Relaxed structures from a DFT study of Au on W's site in free-standing monolayer 2H-WSe2

They can include metastable forms and reference structures, such as a clean host or a free molecule. Learned potentials proposed many of the starting structures, and made any amorphous part.

A slab (AuSe72W35, charge +2, net moment 1 μB), relaxed in r2SCAN+rVV10:
108
Lattice="19.7951 0 0 -9.8975 17.143 0 0 0 19" pbc="T T F"
Se 0.001 2.105 7.682
Se 3.323 1.884 7.801
Se 6.612 1.901 7.822
Se 9.898 1.906 7.817
Se 13.186 1.901 7.823
Se 16.477 1.878 7.804
Se 4.966 4.777 7.802
Se 8.255 4.764 7.824
Se 11.542 4.764 7.825
Se 14.83 4.775 7.802
Se -1.681 4.86 7.75
Se 1.681 4.858 7.751
Se -3.313 7.648 7.816
Se 3.312 7.648 7.814
Se 6.609 7.627 7.831
Se 9.898 7.624 7.843
Se 13.186 7.627 7.832
Se 0 7.664 7.799
Se -4.954 10.477 7.85
Se -1.652 10.491 7.83
Se 1.65 10.491 7.83
Se 4.952 10.475 7.849
Se -0.001 13.335 7.834
Se -4.905 16.148 7.831
Se 4.902 16.145 7.832
Se -1.642 16.188 7.836
Se 1.641 16.188 7.837
Se 8.258 10.479 7.872
Se 11.537 10.48 7.872
Se -6.578 13.306 7.868
Se -3.293 13.326 7.857
Se 3.291 13.325 7.857
Se 6.574 13.303 7.868
Se 9.896 13.352 7.953
Se -8.186 16.184 7.995
Se 8.176 16.174 7.993
W -1.651 2.947 9.37
W 1.661 2.945 9.374
W 0 5.743 9.438
W 3.447 0.007 9.539
W 6.606 -0.001 9.504
W 9.897 0.015 9.498
W 16.346 -0.001 9.542
W 4.954 2.874 9.47
W 8.255 2.856 9.49
W 11.541 2.855 9.491
W 14.845 2.873 9.47
W 3.314 5.735 9.467
W 6.601 5.716 9.488
W 9.898 5.713 9.497
W 13.196 5.716 9.489
W 16.481 5.733 9.468
W -1.651 8.582 9.485
W 1.65 8.581 9.484
W 4.954 8.565 9.501
W 8.247 8.562 9.518
W 11.548 8.562 9.518
W 14.84 8.566 9.502
W -3.293 11.418 9.514
W -0.001 11.432 9.503
W 3.291 11.417 9.514
W 6.589 11.407 9.539
W 13.204 11.41 9.539
W -4.936 14.269 9.54
W -1.638 14.287 9.51
W 1.635 14.286 9.51
W 4.932 14.267 9.541
W 3.291 17.141 9.504
W 9.897 11.407 9.563
W -8.142 14.208 9.609
W 8.138 14.204 9.611
Au 9.89 16.574 9.765
Se 0.003 1.885 10.965
Se 3.274 1.948 11.116
Se 16.528 1.943 11.114
Se -1.641 4.778 11.108
Se 1.643 4.779 11.108
Se 4.946 4.769 11.147
Se 14.85 4.767 11.148
Se 0 7.616 11.139
Se 6.596 1.924 11.153
Se 9.898 1.915 11.167
Se 13.201 1.923 11.153
Se 8.247 4.76 11.158
Se 11.549 4.759 11.158
Se -3.293 7.615 11.154
Se 3.293 7.615 11.154
Se 6.593 7.602 11.173
Se 9.898 7.6 11.179
Se 13.202 7.602 11.174
Se -4.929 10.447 11.187
Se 4.927 10.445 11.187
Se 8.238 10.441 11.209
Se 11.556 10.442 11.209
Se -1.64 10.465 11.172
Se 1.638 10.464 11.171
Se -3.266 13.317 11.186
Se -0.001 13.329 11.181
Se 3.262 13.315 11.187
Se 9.897 13.3 11.247
Se -4.869 16.172 11.227
Se -1.635 16.2 11.17
Se 1.633 16.199 11.17
Se 4.863 16.168 11.229
Se -6.516 13.256 11.255
Se 6.512 13.252 11.256
Se -8.01 16.096 11.314
Se 8.001 16.088 11.318

A slab (AuSe72W35, charge +2, net moment 3 μB), relaxed in r2SCAN+rVV10:
108
Lattice="19.7951 0 0 -9.8975 17.143 0 0 0 19" pbc="T T F"
Se 6.601 1.908 7.831
Se 9.893 1.908 7.828
Se 13.177 1.91 7.834
Se 16.461 1.918 7.837
Se -0.052 2.066 7.841
Se -1.662 4.841 7.797
Se 1.658 4.833 7.803
Se 4.953 4.762 7.831
Se 8.246 4.761 7.834
Se 11.539 4.763 7.833
Se 14.83 4.776 7.833
Se -3.307 7.634 7.831
Se 0.001 7.647 7.835
Se 3.307 7.633 7.834
Se 6.599 7.613 7.828
Se 9.894 7.611 7.832
Se 13.191 7.616 7.829
Se -4.939 10.462 7.831
Se -1.642 10.481 7.83
Se 1.654 10.484 7.829
Se 4.95 10.472 7.833
Se 8.243 10.457 7.834
Se 11.552 10.455 7.833
Se -6.536 13.284 7.797
Se -3.274 13.32 7.836
Se 0.009 13.333 7.829
Se 3.297 13.332 7.84
Se 6.569 13.312 7.806
Se 9.892 13.297 7.838
Se -8.134 16.065 7.841
Se -4.882 16.162 7.803
Se -1.634 16.191 7.835
Se 1.647 16.194 7.834
Se 4.916 16.176 7.807
Se 3.288 1.898 7.853
Se 8.225 16.177 7.931
W 6.608 -0.001 9.5
W 9.902 0.01 9.501
W 13.192 -0.001 9.502
W 16.381 0.01 9.504
Au 0.455 0.263 9.491
W 4.955 2.861 9.499
W 8.247 2.854 9.501
W 11.532 2.859 9.501
W 14.82 2.873 9.502
W 1.65 2.989 9.497
W 18.044 2.997 9.499
W -3.307 5.734 9.501
W 0.002 5.738 9.5
W 3.303 5.723 9.5
W 6.595 5.715 9.501
W 9.894 5.712 9.501
W 13.186 5.72 9.501
W -1.655 8.585 9.501
W 1.656 8.587 9.501
W 4.96 8.57 9.501
W 8.242 8.557 9.501
W 11.547 8.56 9.501
W 14.839 8.567 9.501
W -6.585 11.412 9.501
W -3.29 11.417 9.501
W 0.007 11.432 9.501
W 3.301 11.424 9.501
W 6.595 11.425 9.502
W 9.898 11.397 9.501
W 11.618 14.128 9.5
W 8.199 14.181 9.504
W -4.927 14.275 9.5
W -1.632 14.284 9.501
W 1.646 14.29 9.502
W 4.956 14.29 9.503
W -6.483 17.077 9.498
Se 3.286 1.897 11.143
Se 8.218 16.173 11.082
Se 6.599 1.908 11.169
Se 9.892 1.908 11.174
Se 13.177 1.91 11.169
Se 16.463 1.92 11.166
Se -0.052 2.059 11.15
Se -1.66 4.84 11.203
Se 1.657 4.831 11.195
Se 4.952 4.761 11.169
Se 8.245 4.761 11.167
Se 11.539 4.763 11.17
Se 14.83 4.777 11.17
Se -3.306 7.634 11.17
Se 0.001 7.646 11.165
Se 3.307 7.631 11.167
Se 6.598 7.613 11.174
Se 9.894 7.611 11.17
Se 13.191 7.616 11.173
Se -4.939 10.462 11.17
Se -1.642 10.481 11.172
Se 1.653 10.483 11.173
Se 4.949 10.471 11.17
Se 8.243 10.456 11.169
Se 11.552 10.455 11.169
Se -6.536 13.285 11.203
Se -3.275 13.321 11.166
Se 0.008 13.333 11.173
Se 3.296 13.331 11.163
Se 6.568 13.31 11.199
Se 9.894 13.297 11.166
Se -8.141 16.069 11.15
Se -4.885 16.163 11.196
Se -1.635 16.191 11.167
Se 1.646 16.193 11.17
Se 4.914 16.176 11.199

A slab (AuSe72W35, charge +2, net moment 1 μB), relaxed in r2SCAN+rVV10:
108
Lattice="19.7951 0 0 -9.8975 17.143 0 0 0 19" pbc="T T F"
Se 6.523 13.256 7.75
Se 8.071 16.095 7.682
Se 9.885 1.912 7.831
Se 13.171 1.914 7.804
Se 16.485 1.938 7.8
Se -1.638 4.813 7.829
Se 8.242 4.762 7.843
Se 11.539 4.77 7.824
Se 14.838 4.781 7.822
Se -3.301 7.625 7.835
Se 6.597 7.608 7.832
Se 9.897 7.617 7.827
Se 13.193 7.622 7.818
Se -4.941 10.469 7.837
Se -1.649 10.472 7.834
Se 1.638 10.465 7.83
Se 4.931 10.45 7.819
Se 8.245 10.461 7.804
Se 11.553 10.474 7.824
Se -6.528 13.314 7.831
Se -0.01 13.325 7.83
Se 3.261 13.311 7.801
Se 9.933 13.347 7.81
Se -1.646 16.193 7.848
Se 1.619 16.187 7.813
Se 4.856 16.173 7.755
Se 3.286 1.893 7.949
Se 6.593 1.912 7.87
Se 1.659 4.786 7.865
Se 4.951 4.751 7.871
Se 0.002 7.623 7.857
Se 3.3 7.611 7.85
Se -3.282 13.328 7.855
Se -4.899 16.183 7.866
Se -0.034 1.939 7.995
Se -8.169 16.129 7.979
W 4.925 14.272 9.44
W 8.155 14.255 9.363
W 6.508 17.128 9.387
W 6.627 0.003 9.538
W 9.902 0.008 9.501
W 13.169 0.001 9.467
W 8.255 2.862 9.517
W 11.541 2.862 9.488
W 14.822 2.861 9.472
W 18.054 2.971 9.534
W -3.304 5.722 9.504
W 0.006 5.727 9.537
W 3.309 5.724 9.538
W 6.605 5.722 9.518
W 9.897 5.718 9.498
W 13.189 5.724 9.491
W -1.657 8.579 9.51
W 1.654 8.579 9.514
W 4.956 8.566 9.503
W 8.245 8.575 9.49
W 11.551 8.573 9.491
W 14.835 8.563 9.498
W -6.592 11.424 9.504
W -3.289 11.415 9.51
W -0.001 11.424 9.503
W 3.289 11.422 9.486
W 6.592 11.41 9.47
W 9.884 11.427 9.471
W -8.153 14.163 9.546
W -4.917 14.279 9.54
W -1.633 14.284 9.514
W 1.641 14.283 9.485
W 4.969 2.867 9.56
W 1.659 2.976 9.603
W -6.461 17.088 9.607
Au 0.503 0.248 9.756
Se 8.254 16.21 10.971
Se 13.186 1.901 11.146
Se 16.454 1.869 11.123
Se 3.301 13.335 11.139
Se 6.581 13.337 11.11
Se 9.85 13.362 11.107
Se 4.932 16.177 11.112
Se 3.327 1.919 11.243
Se 6.634 1.914 11.208
Se 9.913 1.91 11.173
Se -1.674 4.829 11.225
Se 4.972 4.785 11.207
Se 8.263 4.773 11.179
Se 11.547 4.765 11.16
Se 14.827 4.757 11.155
Se -3.314 7.626 11.171
Se -0.004 7.649 11.185
Se 3.312 7.646 11.187
Se 6.609 7.633 11.176
Se 9.898 7.625 11.159
Se 13.187 7.618 11.168
Se -4.946 10.456 11.17
Se -1.643 10.474 11.181
Se 1.654 10.487 11.172
Se 4.948 10.483 11.154
Se 8.243 10.483 11.15
Se 11.527 10.477 11.153
Se -6.524 13.266 11.23
Se -3.26 13.309 11.187
Se 0.017 13.328 11.171
Se -1.607 16.187 11.187
Se 1.656 16.187 11.156
Se -0.043 2.127 11.298
Se 1.67 4.859 11.251
Se -8.017 16.025 11.318
Se -4.825 16.155 11.255

A slab (AuSe72W35, net moment 3 μB), relaxed in r2SCAN+rVV10:
108
Lattice="19.7951 0 0 -9.8975 17.143 0 0 0 19" pbc="T T F"
Se -8.048 16.117 7.733
Se 8.048 16.117 7.733
Se 6.597 1.911 7.841
Se 9.898 1.909 7.835
Se 13.198 1.911 7.841
Se 4.945 4.766 7.845
Se 8.246 4.758 7.839
Se 11.549 4.758 7.839
Se 14.851 4.766 7.845
Se -3.295 7.627 7.838
Se 0 7.632 7.85
Se 3.296 7.627 7.838
Se 6.594 7.607 7.829
Se 9.898 7.605 7.827
Se 13.202 7.607 7.829
Se -4.93 10.454 7.82
Se -1.64 10.472 7.829
Se 1.641 10.472 7.829
Se 4.93 10.454 7.82
Se 8.238 10.451 7.809
Se 11.557 10.451 7.809
Se -6.523 13.271 7.767
Se -3.267 13.317 7.823
Se 0 13.328 7.825
Se 3.267 13.317 7.823
Se 6.523 13.271 7.767
Se 9.898 13.3 7.788
Se -4.866 16.162 7.774
Se -1.632 16.192 7.832
Se 1.633 16.192 7.832
Se 4.866 16.162 7.774
Se 3.264 1.935 7.877
Se 16.531 1.935 7.876
Se -1.647 4.807 7.853
Se 1.647 4.807 7.853
Se 0 1.949 7.952
Au 9.897 16.543 9.325
W -8.149 14.185 9.428
W 8.149 14.185 9.428
W 9.898 0.005 9.501
W 4.953 2.866 9.512
W 8.251 2.854 9.504
W 11.544 2.854 9.504
W 14.842 2.866 9.512
W -3.305 5.743 9.516
W 0 5.749 9.533
W 3.306 5.743 9.516
W 6.598 5.714 9.505
W 9.898 5.71 9.5
W 13.197 5.714 9.505
W -1.651 8.586 9.508
W 1.652 8.586 9.508
W 4.95 8.569 9.498
W 8.245 8.562 9.488
W 11.55 8.562 9.488
W 14.845 8.569 9.498
W -6.581 11.412 9.475
W -3.29 11.418 9.492
W 0 11.432 9.499
W 3.29 11.417 9.492
W 6.581 11.412 9.475
W 9.898 11.406 9.46
W -4.925 14.271 9.474
W -1.635 14.284 9.494
W 1.636 14.284 9.494
W 4.926 14.271 9.474
W -6.44 17.121 9.468
W -3.286 17.133 9.496
W 3.286 17.133 9.496
W 6.44 17.121 9.468
W -1.646 2.968 9.564
W 1.646 2.968 9.565
Se 8.251 10.474 11.139
Se 11.545 10.474 11.139
Se 9.898 13.333 11.083
Se -8.168 16.182 11.054
Se 8.168 16.182 11.053
Se 3.292 1.893 11.157
Se 6.604 1.9 11.168
Se 9.898 1.905 11.172
Se 13.192 1.9 11.168
Se 16.504 1.893 11.157
Se -1.668 4.846 11.219
Se 1.668 4.847 11.219
Se 4.955 4.768 11.178
Se 8.25 4.761 11.168
Se 11.545 4.761 11.168
Se 14.841 4.768 11.178
Se -3.307 7.643 11.177
Se 3.308 7.644 11.177
Se 6.603 7.621 11.164
Se 9.898 7.62 11.157
Se 13.192 7.621 11.164
Se 0 7.657 11.184
Se -4.946 10.472 11.157
Se -1.648 10.487 11.17
Se 1.648 10.487 11.17
Se 4.947 10.472 11.157
Se -6.565 13.305 11.152
Se -3.286 13.323 11.15
Se 0 13.332 11.168
Se 3.287 13.323 11.15
Se 6.565 13.304 11.152
Se -4.896 16.15 11.184
Se -1.639 16.187 11.165
Se 1.639 16.187 11.165
Se 4.896 16.151 11.184
Se 0 2.082 11.267

A slab (AuSe72W35, net moment 1 μB), relaxed in r2SCAN+rVV10:
108
Lattice="19.7951 0 0 -9.8975 17.143 0 0 0 19" pbc="T T F"
Se -7.953 16.091 7.656
Se 7.956 16.094 7.656
Se -4.921 10.444 7.847
Se 4.923 10.444 7.846
Se 8.236 10.454 7.821
Se 11.561 10.454 7.821
Se -6.5 13.254 7.769
Se -3.256 13.311 7.844
Se 3.258 13.311 7.843
Se 6.502 13.256 7.768
Se 9.898 13.318 7.766
Se -4.853 16.174 7.796
Se 4.857 16.175 7.796
Se 6.604 1.918 7.876
Se 9.898 1.912 7.869
Se 13.192 1.919 7.876
Se 3.285 1.959 7.908
Se 16.509 1.96 7.908
Se -1.638 4.751 7.93
Se 1.638 4.75 7.93
Se 4.949 4.769 7.889
Se 8.248 4.763 7.873
Se 11.548 4.764 7.873
Se 14.847 4.77 7.89
Se -3.288 7.607 7.88
Se 0 7.599 7.9
Se 3.289 7.607 7.879
Se 6.592 7.608 7.862
Se 9.898 7.609 7.856
Se 13.204 7.608 7.862
Se -1.636 10.454 7.864
Se 1.638 10.454 7.864
Se 0.001 13.318 7.855
Se -1.626 16.19 7.858
Se 1.628 16.191 7.858
Se -0.001 1.814 8.07
Au 9.9 16.537 9.196
W -8.127 14.238 9.387
W 8.129 14.239 9.387
W 3.477 0.021 9.486
W 9.898 0.002 9.532
W 16.32 0.024 9.488
W 8.256 2.86 9.539
W 11.54 2.86 9.539
W 6.605 5.72 9.543
W 9.898 5.717 9.534
W 13.191 5.721 9.543
W -4.947 8.565 9.532
W -1.649 8.571 9.55
W 1.65 8.571 9.55
W 4.948 8.565 9.531
W 8.247 8.574 9.512
W 11.549 8.575 9.512
W -6.582 11.414 9.489
W -3.286 11.414 9.518
W 0.001 11.422 9.531
W 3.288 11.414 9.517
W 6.584 11.415 9.488
W 9.898 11.427 9.455
W -4.921 14.268 9.483
W -1.633 14.281 9.521
W 1.635 14.281 9.521
W 4.924 14.268 9.482
W -3.271 17.132 9.526
W 3.272 17.132 9.526
W 1.675 2.898 9.649
W 4.965 2.869 9.558
W 14.831 2.869 9.558
W 18.118 2.898 9.648
W -3.304 5.73 9.565
W 0.001 5.722 9.595
W 3.305 5.729 9.564
Se 9.898 13.394 11.041
Se -8.191 16.236 10.976
Se 8.193 16.238 10.975
Se 8.262 10.5 11.15
Se -6.584 13.327 11.145
Se 6.586 13.327 11.144
Se 3.341 1.89 11.229
Se 6.62 1.895 11.204
Se 9.898 1.904 11.205
Se 13.175 1.895 11.204
Se 16.454 1.891 11.231
Se 4.967 4.775 11.221
Se 8.255 4.767 11.205
Se 11.54 4.767 11.205
Se 14.829 4.775 11.222
Se -3.308 7.637 11.218
Se 0.001 7.644 11.231
Se 3.31 7.637 11.217
Se 6.61 7.633 11.196
Se 9.898 7.635 11.184
Se 13.186 7.633 11.196
Se -4.951 10.479 11.18
Se -1.649 10.482 11.203
Se 1.651 10.482 11.202
Se 4.953 10.479 11.179
Se 11.534 10.5 11.15
Se -3.291 13.324 11.172
Se 0.001 13.327 11.195
Se 3.293 13.324 11.171
Se -4.888 16.149 11.195
Se 4.89 16.149 11.194
Se -1.634 16.181 11.197
Se 1.636 16.181 11.197
Se 0.001 2.041 11.344
Se -1.674 4.815 11.271
Se 1.675 4.816 11.27

A slab (AuSe72W35, net moment 3 μB), relaxed in r2SCAN+rVV10:
108
Lattice="19.7951 0 0 -9.8975 17.143 0 0 0 19" pbc="T T F"
Se -8.1 16.113 7.648
Se -6.549 13.282 7.723
Se -4.878 16.178 7.73
Se 3.283 1.937 7.798
Se 6.61 1.911 7.78
Se 9.913 1.907 7.797
Se 13.221 1.906 7.833
Se 14.861 4.743 7.839
Se -1.651 4.785 7.85
Se 1.641 4.82 7.805
Se 4.951 4.774 7.788
Se 8.257 4.761 7.788
Se 11.562 4.754 7.807
Se -3.297 7.614 7.814
Se -0.006 7.629 7.818
Se 3.297 7.634 7.791
Se 6.6 7.615 7.781
Se 9.902 7.609 7.785
Se 13.205 7.602 7.797
Se -4.935 10.455 7.779
Se -1.645 10.471 7.791
Se 1.641 10.477 7.792
Se 4.932 10.465 7.786
Se 8.236 10.463 7.778
Se 11.551 10.458 7.769
Se -3.275 13.319 7.769
Se 0.002 13.33 7.788
Se 3.279 13.329 7.806
Se 6.526 13.291 7.777
Se 9.872 13.326 7.768
Se 8.155 16.077 7.842
Se -1.629 16.19 7.781
Se 1.65 16.192 7.807
Se 4.928 16.182 7.83
Se 16.542 1.884 7.92
Se 0.04 1.941 7.985
W 4.964 2.864 9.447
W 8.248 8.565 9.446
W 11.551 8.565 9.449
W -6.586 11.414 9.431
W -3.296 11.425 9.447
W 9.899 11.412 9.429
W -8.191 14.241 9.353
W -4.936 14.278 9.409
W -1.646 14.284 9.447
W -6.531 17.118 9.36
W -3.28 17.139 9.439
W 9.895 0.002 9.462
W 8.256 2.857 9.453
W 11.55 2.854 9.478
W 14.848 2.855 9.524
W 1.72 3.004 9.537
W -3.304 5.734 9.504
W 0.003 5.75 9.509
W 3.308 5.746 9.465
W 6.604 5.718 9.451
W 9.901 5.712 9.458
W 13.201 5.713 9.48
W -1.655 8.587 9.475
W 1.653 8.586 9.467
W 4.952 8.569 9.452
W 14.844 8.572 9.464
W -0.005 11.431 9.46
W 3.287 11.418 9.462
W 6.577 11.404 9.456
W 8.155 14.157 9.468
W 1.632 14.281 9.468
W 4.917 14.265 9.485
W 3.278 17.138 9.493
W -1.63 2.963 9.577
W 6.515 17.072 9.561
Au 19.314 0.252 9.755
Se -8.291 16.209 10.952
Se 3.33 1.862 11.095
Se 6.605 1.901 11.112
Se 9.889 1.905 11.131
Se 4.963 4.764 11.118
Se 8.25 4.762 11.118
Se 11.54 4.765 11.136
Se 3.314 7.644 11.13
Se 6.606 7.617 11.117
Se 9.899 7.62 11.115
Se 13.19 7.628 11.131
Se -3.31 7.653 11.148
Se 0.002 7.667 11.149
Se -4.952 10.486 11.116
Se -1.658 10.495 11.13
Se 1.641 10.484 11.133
Se 4.938 10.456 11.124
Se 8.257 10.467 11.108
Se 11.55 10.477 11.101
Se -6.591 13.336 11.078
Se -3.308 13.338 11.1
Se -0.018 13.332 11.128
Se 3.264 13.31 11.138
Se 9.933 13.336 11.062
Se -4.948 16.177 11.082
Se -1.656 16.186 11.118
Se 1.617 16.182 11.142
Se 13.178 1.902 11.163
Se 16.493 1.9 11.199
Se 14.836 4.776 11.169
Se -1.661 4.861 11.212
Se 1.692 4.878 11.197
Se 6.534 13.259 11.167
Se 4.85 16.148 11.191
Se 8.053 16.009 11.26
Se 0.079 2.218 11.352

A slab (AuSe72W35, net moment 5 μB), relaxed in r2SCAN+rVV10:
108
Lattice="19.7951 0 0 -9.8975 17.143 0 0 0 19" pbc="T T F"
Se 6.604 1.908 7.835
Se 9.898 1.909 7.833
Se 13.191 1.908 7.835
Se -0.001 2.043 7.823
Se -1.656 4.822 7.813
Se 1.656 4.82 7.814
Se 4.953 4.768 7.835
Se 8.249 4.765 7.835
Se 11.546 4.765 7.835
Se 14.842 4.768 7.835
Se -3.303 7.633 7.833
Se 0 7.643 7.835
Se 3.303 7.633 7.833
Se 6.6 7.62 7.833
Se 9.898 7.62 7.835
Se 13.195 7.62 7.833
Se -4.94 10.469 7.833
Se -1.646 10.48 7.831
Se 1.646 10.48 7.831
Se 4.941 10.469 7.832
Se 8.246 10.473 7.835
Se 11.549 10.473 7.835
Se -6.552 13.301 7.813
Se -3.28 13.325 7.835
Se 0 13.332 7.831
Se 3.281 13.325 7.835
Se 6.553 13.302 7.813
Se -8.129 16.123 7.822
Se 8.131 16.126 7.824
Se -4.896 16.17 7.814
Se -1.638 16.19 7.833
Se 1.638 16.19 7.833
Se 4.896 16.17 7.813
Se 3.297 1.906 7.851
Se 16.498 1.906 7.852
Se 9.898 13.338 7.851
Au 0.004 0.002 9.5
W 9.898 0.005 9.5
W 4.957 2.864 9.5
W 8.252 2.859 9.5
W 11.544 2.859 9.5
W 14.838 2.864 9.5
W -1.682 2.964 9.5
W 1.683 2.962 9.5
W -3.303 5.735 9.5
W 0 5.743 9.5
W 3.303 5.735 9.5
W 6.6 5.719 9.5
W 9.897 5.716 9.5
W 13.195 5.719 9.5
W -4.951 8.572 9.5
W -1.652 8.585 9.5
W 1.653 8.585 9.5
W 4.951 8.572 9.5
W 8.246 8.571 9.5
W 11.549 8.57 9.5
W -6.584 11.418 9.5
W -3.291 11.423 9.5
W 0 11.431 9.5
W 3.292 11.423 9.5
W 6.584 11.419 9.5
W 9.898 11.421 9.5
W -8.174 14.207 9.5
W 8.175 14.208 9.5
W -4.926 14.275 9.5
W -1.638 14.285 9.5
W 1.639 14.285 9.5
W 4.927 14.275 9.5
W -6.493 17.122 9.5
W -3.281 17.139 9.5
W 3.282 17.139 9.5
W 6.491 17.121 9.5
Se 3.297 1.906 11.149
Se 16.499 1.905 11.148
Se 9.898 13.338 11.149
Se 6.604 1.908 11.165
Se 9.898 1.909 11.167
Se 13.191 1.908 11.165
Se -0.002 2.043 11.177
Se -1.656 4.822 11.187
Se 1.656 4.82 11.186
Se 4.953 4.768 11.165
Se 8.249 4.765 11.165
Se 11.546 4.765 11.165
Se 14.842 4.768 11.165
Se -3.303 7.633 11.168
Se 0 7.643 11.166
Se 3.303 7.633 11.168
Se 6.6 7.62 11.167
Se 9.898 7.62 11.165
Se 13.195 7.62 11.167
Se -4.94 10.469 11.168
Se -1.646 10.48 11.17
Se 1.646 10.481 11.169
Se 4.941 10.47 11.168
Se 8.246 10.473 11.165
Se 11.549 10.473 11.165
Se -6.552 13.301 11.187
Se -3.28 13.325 11.166
Se 0 13.332 11.17
Se 3.281 13.325 11.165
Se 6.553 13.302 11.187
Se -8.129 16.123 11.178
Se 8.131 16.126 11.176
Se -4.896 16.17 11.187
Se -1.638 16.19 11.168
Se 1.638 16.19 11.168
Se 4.896 16.17 11.187

A slab (AuSe72W35, charge +1), relaxed in r2SCAN+rVV10:
108
Lattice="19.7951 0 0 -9.8975 17.143 0 0 0 19" pbc="T T F"
Se 0 2.067 7.668
Se -1.679 4.838 7.737
Se 1.679 4.837 7.737
Se 3.336 1.89 7.77
Se 6.615 1.902 7.802
Se 9.898 1.907 7.799
Se 13.181 1.902 7.802
Se 16.46 1.89 7.77
Se 4.966 4.78 7.78
Se 8.255 4.767 7.802
Se 11.54 4.767 7.802
Se 14.829 4.78 7.779
Se -3.309 7.645 7.79
Se 3.31 7.645 7.79
Se 6.609 7.63 7.811
Se 9.898 7.629 7.822
Se 13.187 7.63 7.811
Se 0 7.657 7.774
Se -4.951 10.478 7.827
Se -1.65 10.489 7.807
Se 1.65 10.489 7.807
Se 4.951 10.478 7.827
Se -3.292 13.328 7.835
Se 0 13.336 7.813
Se 3.292 13.328 7.835
Se -4.902 16.152 7.817
Se -1.64 16.189 7.813
Se 1.64 16.189 7.813
Se 4.902 16.152 7.816
Se 8.26 10.489 7.853
Se 11.536 10.488 7.853
Se -6.579 13.313 7.853
Se 6.58 13.312 7.853
Se 9.898 13.37 7.953
Se -8.189 16.2 8.002
Se 8.189 16.199 8.001
W -1.661 2.908 9.351
W 1.663 2.907 9.352
W 4.955 2.877 9.446
W 14.841 2.877 9.446
W -3.313 5.736 9.443
W 0 5.741 9.413
W 3.313 5.736 9.443
W 3.447 0.03 9.513
W 9.898 0.011 9.477
W 16.348 0.029 9.513
W 8.255 2.86 9.468
W 11.541 2.86 9.468
W 6.602 5.718 9.465
W 9.898 5.716 9.474
W 13.194 5.718 9.465
W -1.648 8.577 9.46
W 1.648 8.578 9.46
W 4.949 8.567 9.477
W 8.247 8.568 9.496
W 11.549 8.568 9.496
W 14.847 8.567 9.477
W -6.585 11.41 9.518
W -3.29 11.419 9.491
W 0 11.432 9.479
W 3.29 11.419 9.491
W 6.586 11.409 9.517
W 9.898 11.413 9.547
W -4.93 14.266 9.521
W -1.636 14.287 9.488
W 1.637 14.287 9.488
W 4.931 14.266 9.521
W -3.284 17.141 9.481
W 3.285 17.141 9.481
W -8.129 14.219 9.607
W 8.129 14.219 9.606
Au 9.897 16.527 9.774
Se 0 1.834 10.923
Se 6.597 1.925 11.13
Se 9.898 1.916 11.142
Se 13.199 1.925 11.13
Se 3.282 1.954 11.099
Se 16.514 1.953 11.098
Se -1.641 4.763 11.074
Se 1.641 4.763 11.074
Se 4.947 4.772 11.122
Se 8.247 4.763 11.135
Se 11.549 4.763 11.135
Se 14.849 4.772 11.122
Se -3.289 7.613 11.13
Se 0 7.61 11.114
Se 3.289 7.613 11.13
Se 6.592 7.605 11.147
Se 13.204 7.605 11.147
Se -1.638 10.462 11.146
Se 1.638 10.462 11.146
Se -1.634 16.199 11.148
Se 1.634 16.199 11.148
Se 9.898 7.604 11.155
Se -4.923 10.445 11.163
Se 4.924 10.445 11.163
Se 8.236 10.446 11.187
Se 11.559 10.446 11.187
Se -6.504 13.25 11.238
Se -3.261 13.317 11.165
Se 0 13.328 11.156
Se 3.262 13.317 11.165
Se 6.505 13.25 11.238
Se 9.898 13.305 11.234
Se -4.875 16.178 11.199
Se 4.875 16.178 11.199
Se -7.979 16.082 11.331
Se 7.978 16.081 11.332
